Relaxed surfaces of Ag2CdSnSe4 (Pm)

Miller indices refer to the conventional cell with roughly a = 7.1 Å, b = 4.4 Å, c = 7.5 Å, beta = 90.0°. A slab's termination, or an adsorbate's site, needn't be the most stable one. Unless it was free, the lattice is the bulk crystal's, which may come from another functional.

A (001) slab (2 Ag, 1 Cd, 4 Se and 1 Sn atoms), relaxed in RPBE with the first 4 atoms held:
8
Lattice="4.3189 0 0 0 7.2231 0 0 0 19.8526" pbc="T T F"
Sn 2.159 3.874 8.615
Se 2.159 6.47 8.599
Se 2.159 2.906 11.002
Cd 2.159 0.08 11.239
Se 0 3.074 7.192
Ag 0 0.549 7.844
Ag 0 4.368 11.754
Se 0 6.751 12.654

A (001) slab (2 Ag, 1 Cd, 4 Se and 1 Sn atoms), relaxed in RPBE with the first 4 atoms held:
8
Lattice="4.3189 0 0 0 7.2231 0 0 0 19.8526" pbc="T T F"
Se 0 6.751 5.948
Ag 0 4.368 6.849
Cd 2.159 0.08 7.363
Se 2.159 2.906 7.601
Sn 2.159 3.841 9.994
Se 2.159 6.45 10.076
Ag 0 0.519 10.812
Se 0 3.048 11.423

A (001) slab (4 Ag, 2 Cd, 8 Se and 2 Sn atoms), relaxed in RPBE with the first 8 atoms held:
16
Lattice="4.3189 7.2231 0 -4.3189 7.2231 0 0 0 19.8526" pbc="T T F"
Se 0 6.751 5.948
Se 0 13.974 5.948
Ag 0 4.368 6.849
Ag 0 11.591 6.849
Cd -2.159 7.303 7.363
Cd 2.159 7.303 7.363
Se -2.159 10.129 7.601
Se 2.159 10.129 7.601
Sn -2.159 3.842 9.998
Sn 2.159 3.839 10
Se -2.159 6.453 10.065
Se 2.159 6.451 10.069
Ag 0.001 0.522 10.801
Ag -0.001 7.745 10.801
Se -0.001 3.05 11.422
Se 0.001 10.273 11.422

A (001) slab with O added as an adsorbate (4 Ag, 2 Cd, 1 O, 8 Se and 2 Sn atoms), relaxed in RPBE with the first 8 atoms held:
17
Lattice="4.3189 7.2231 0 -4.3189 7.2231 0 0 0 19.8526" pbc="T T F"
Se 0 6.751 5.948
Se 0 13.974 5.948
Ag 0 4.368 6.849
Ag 0 11.591 6.849
Cd -2.159 7.303 7.363
Cd 2.159 7.303 7.363
Se -2.159 10.129 7.601
Se 2.159 10.129 7.601
Sn -2.158 3.866 9.993
Sn 2.158 3.866 9.993
Se -2.097 6.479 10.062
Se 2.097 6.479 10.062
Ag 0 7.826 10.909
Ag 0 14.391 11.14
Se 0 10.356 11.441
Se 0 3.469 11.793
O 0 1.87 12.399

A (001) slab with O added as an adsorbate (4 Ag, 2 Cd, 1 O, 8 Se and 2 Sn atoms), relaxed in RPBE with the first 8 atoms held:
17
Lattice="4.3189 7.2231 0 -4.3189 7.2231 0 0 0 19.8526" pbc="T T F"
Se 0 6.751 5.948
Se 0 13.974 5.948
Ag 0 4.368 6.849
Ag 0 11.591 6.849
Cd -2.159 7.303 7.363
Cd 2.159 7.303 7.363
Se -2.159 10.129 7.601
Se 2.159 10.129 7.601
Sn -2.147 3.826 10.007
Sn 2.156 3.828 10.007
Se -2.01 6.453 10.086
Se 2.015 6.454 10.087
Ag 0.003 14.367 10.889
Ag 0.001 7.877 11.037
Se 0.006 2.654 11.47
Se 0.004 10.417 11.481
O 0.004 3.235 13.043

A (001) slab with CO added as an adsorbate (4 Ag, 1 C, 2 Cd, 1 O, 8 Se and 2 Sn atoms), relaxed in RPBE with the first 8 atoms held:
18
Lattice="4.3189 7.2231 0 -4.3189 7.2231 0 0 0 19.8526" pbc="T T F"
Se 0 6.751 5.948
Se 0 13.974 5.948
Ag 0 4.368 6.849
Ag 0 11.591 6.849
Cd -2.159 7.303 7.363
Cd 2.159 7.303 7.363
Se -2.159 10.129 7.601
Se 2.159 10.129 7.601
Sn -2.165 3.787 10.017
Sn 2.165 3.787 10.017
Se -2.046 6.409 10.087
Se 2.046 6.41 10.086
Ag 0 0.319 10.689
Se 0 2.891 11.372
Se 0.001 10.178 11.402
Ag 0.003 7.32 11.612
C -0.059 6.895 13.698
O -0.162 6.529 14.776

A (010) slab with Ag2Se2 beyond the crystal's formula (8 Ag, 3 Cd, 14 Se and 3 Sn atoms), relaxed in r2SCAN+rVV10:
28
Lattice="7.0305 0 0 0.0627 7.5187 0 0 0 26.9748" pbc="T T F"
Se 6.325 4.698 6.8
Se 2.467 7.471 7.563
Ag 4.209 5.618 7.778
Ag 6.906 6.845 7.937
Cd 0.061 3.89 9.12
Se 6.061 1.371 9.239
Se 2.769 3.83 9.197
Sn 3.498 1.386 9.32
Ag 7.02 0.059 11.3
Ag 3.796 5.046 11.309
Se 6.388 5.088 11.325
Se 2.7 0.116 11.508
Se 6.212 1.322 13.487
Sn 3.683 1.502 13.487
Cd 0.064 3.847 13.487
Se 2.781 3.868 13.487
Se 2.7 0.116 15.467
Ag 7.02 0.059 15.675
Ag 3.796 5.046 15.666
Se 6.388 5.088 15.65
Sn 3.498 1.386 17.655
Se 6.061 1.371 17.736
Se 2.769 3.83 17.778
Cd 0.061 3.89 17.855
Ag 6.906 6.845 19.038
Ag 4.209 5.618 19.196
Se 2.467 7.471 19.412
Se 6.325 4.698 20.174

A (010) slab with CdSe2Sn beyond the crystal's formula (10 Ag, 6 Cd, 22 Se and 6 Sn atoms), relaxed in r2SCAN+rVV10:
44
Lattice="7.0305 0 0 0.1255 15.0374 0 0 0 26.9748" pbc="T T F"
Se 2.469 7.585 7.588
Se 6.275 8.727 8.834
Ag 2.764 5.505 8.853
Se 6.168 1.045 9.042
Se 2.874 11.331 9.14
Sn 3.561 0.964 9.183
Sn 3.755 8.949 9.213
Cd 0.395 10.833 9.823
Se 2.704 3.319 10.016
Cd 0.034 3.143 10.154
Ag 0.2 7.973 11.14
Se 6.363 5.373 11.18
Ag 3.916 12.339 11.303
Se 6.475 12.693 11.309
Ag 0.128 0.201 11.365
Se 2.866 7.717 11.455
Se 2.92 14.933 11.562
Ag 3.839 5.127 11.699
Sn 3.649 1.388 13.487
Se 6.202 1.589 13.487
Se 2.541 3.752 13.487
Cd 6.73 4.289 13.487
Se 6.325 8.856 13.487
Sn 3.776 9.035 13.487
Se 2.816 11.361 13.487
Cd 7.1 11.444 13.487
Ag 3.839 5.127 15.276
Se 2.92 14.933 15.413
Se 2.866 7.717 15.52
Ag 0.128 0.201 15.61
Ag 3.916 12.339 15.672
Se 6.475 12.693 15.666
Se 6.363 5.373 15.795
Ag 0.2 7.973 15.835
Cd 0.034 3.143 16.821
Se 2.704 3.319 16.959
Cd 0.395 10.833 17.152
Sn 3.561 0.964 17.792
Sn 3.755 8.949 17.762
Se 2.874 11.331 17.835
Se 6.168 1.045 17.933
Ag 2.764 5.505 18.122
Se 6.275 8.727 18.141
Se 2.469 7.585 19.386

A (010) slab with CdSe6Sn beyond the crystal's formula (10 Ag, 6 Cd, 26 Se and 6 Sn atoms), relaxed in r2SCAN+rVV10:
48
Lattice="7.5189 0 0 -0.1173 14.0606 0 0 0 26.9748" pbc="T T F"
Se 5.656 1.484 7.377
Se 6.999 11.353 7.704
Se 6.319 3.504 8.324
Ag 7.119 13.761 8.31
Se 1.139 8.081 8.927
Se 3.705 11.38 9.002
Se 3.283 4.506 9.052
Sn 1.263 10.62 9.274
Cd 4.227 13.978 9.296
Se 1.757 0.812 9.415
Sn 1.132 3.255 9.496
Cd 3.208 6.998 9.96
Ag 4.746 3.419 10.967
Ag 0.311 7.072 11.205
Ag 4.792 10.38 11.167
Se 5.232 7.792 11.272
Ag 0.112 13.957 11.375
Se 5.368 0.926 11.454
Se 0.042 11.294 11.536
Se 0.087 4.394 11.62
Cd 4.006 0.021 13.487
Se 1.503 0.916 13.487
Sn 1.605 3.459 13.487
Se 3.993 4.309 13.487
Cd 4.079 7.089 13.487
Se 1.463 7.878 13.487
Sn 1.502 10.435 13.487
Se 3.865 11.373 13.487
Se 0.087 4.394 15.355
Se 0.042 11.294 15.438
Se 5.368 0.926 15.52
Ag 0.112 13.957 15.599
Se 5.232 7.792 15.703
Ag 0.311 7.072 15.77
Ag 4.792 10.38 15.807
Ag 4.746 3.419 16.007
Cd 3.208 6.998 17.015
Sn 1.132 3.255 17.479
Se 1.757 0.812 17.56
Sn 1.263 10.62 17.7
Cd 4.227 13.978 17.679
Se 3.283 4.506 17.923
Se 1.139 8.081 18.048
Se 3.705 11.38 17.972
Se 6.319 3.504 18.651
Ag 7.119 13.761 18.665
Se 6.999 11.353 19.271
Se 5.656 1.484 19.598

A (010) slab with Cd2Se6Sn2 beyond the crystal's formula (8 Ag, 6 Cd, 22 Se and 6 Sn atoms), relaxed in r2SCAN+rVV10:
42
Lattice="7.5189 0 0 -0.1173 14.0606 0 0 0 26.9748" pbc="T T F"
Se 0.231 5.233 7.854
Se 1.003 1.1 8.863
Se 1.11 7.247 8.944
Se 3.506 11.639 8.959
Se 3.865 4.052 9.278
Sn 1.392 3.556 9.377
Cd 3.134 0.007 9.876
Cd 3.474 6.526 9.865
Sn 1.972 9.912 10.016
Ag 4.679 10.571 11.106
Ag 0.296 0.053 11.196
Se 5.084 7.947 11.25
Se 5.17 0.65 11.284
Se -0.044 11.426 11.333
Ag 0.051 6.948 11.362
Se 0.029 4.247 11.545
Ag 4.927 3.202 11.617
Se 1.413 0.868 13.487
Sn 1.502 3.42 13.487
Se 3.735 4.615 13.487
Cd 3.844 7.456 13.487
Se 1.201 8.029 13.487
Sn 1.087 10.603 13.487
Se 3.544 11.326 13.487
Cd 3.886 14.052 13.487
Ag 4.927 3.202 15.357
Se 0.029 4.247 15.43
Ag 0.051 6.948 15.613
Se -0.044 11.426 15.641
Se 5.17 0.65 15.691
Se 5.084 7.947 15.725
Ag 0.296 0.053 15.779
Ag 4.679 10.571 15.869
Sn 1.972 9.912 16.959
Cd 3.134 0.007 17.098
Cd 3.474 6.526 17.11
Sn 1.392 3.556 17.598
Se 3.865 4.052 17.697
Se 1.11 7.247 18.031
Se 3.506 11.639 18.015
Se 1.003 1.1 18.112
Se 0.231 5.233 19.121

A (010) slab with Cd2 beyond the crystal's formula (12 Ag, 8 Cd, 24 Se and 6 Sn atoms), relaxed in r2SCAN+rVV10:
50
Lattice="7.5189 0 0 -0.1173 14.0606 0 0 0 26.9748" pbc="T T F"
Se 0.918 8.036 6.772
Sn 0.513 10.644 6.852
Se 3.195 11.09 6.888
Cd 3.193 8.547 7.801
Se 5.062 0.824 8.861
Cd 3.814 12.547 8.851
Ag 0.205 6.937 9.025
Se 5.116 7.705 9.203
Se 0.115 4.319 9.282
Se -0.093 11.391 9.543
Ag 7.1 13.983 9.89
Ag 5.394 3.268 9.977
Ag 5.177 10.037 10.263
Cd 4.175 0.817 11.326
Se 1.539 1.025 11.301
Sn 1.297 3.578 11.341
Se 1.295 7.935 11.275
Cd 3.846 7.135 11.394
Sn 1.355 10.455 11.409
Se 3.691 4.43 11.498
Se 3.591 11.725 11.479
Se 5.524 0.635 13.487
Ag 5.043 3.213 13.487
Se 0.006 4.402 13.487
Ag 0.121 7.078 13.487
Se 5.151 7.912 13.487
Ag 5.007 10.478 13.487
Se 0.067 11.405 13.487
Ag 0.481 14.024 13.487
Se 3.691 4.43 15.477
Se 3.591 11.725 15.496
Cd 4.175 0.817 15.649
Sn 1.297 3.578 15.634
Cd 3.846 7.135 15.581
Sn 1.355 10.455 15.565
Se 1.539 1.025 15.674
Se 1.295 7.935 15.699
Ag 5.177 10.037 16.711
Ag 5.394 3.268 16.997
Ag 7.1 13.983 17.085
Se -0.093 11.391 17.431
Se 0.115 4.319 17.693
Se 5.116 7.705 17.771
Ag 0.205 6.937 17.95
Se 5.062 0.824 18.114
Cd 3.814 12.547 18.123
Cd 3.193 8.547 19.174
Sn 0.513 10.644 20.122
Se 3.195 11.09 20.087
Se 0.918 8.036 20.203
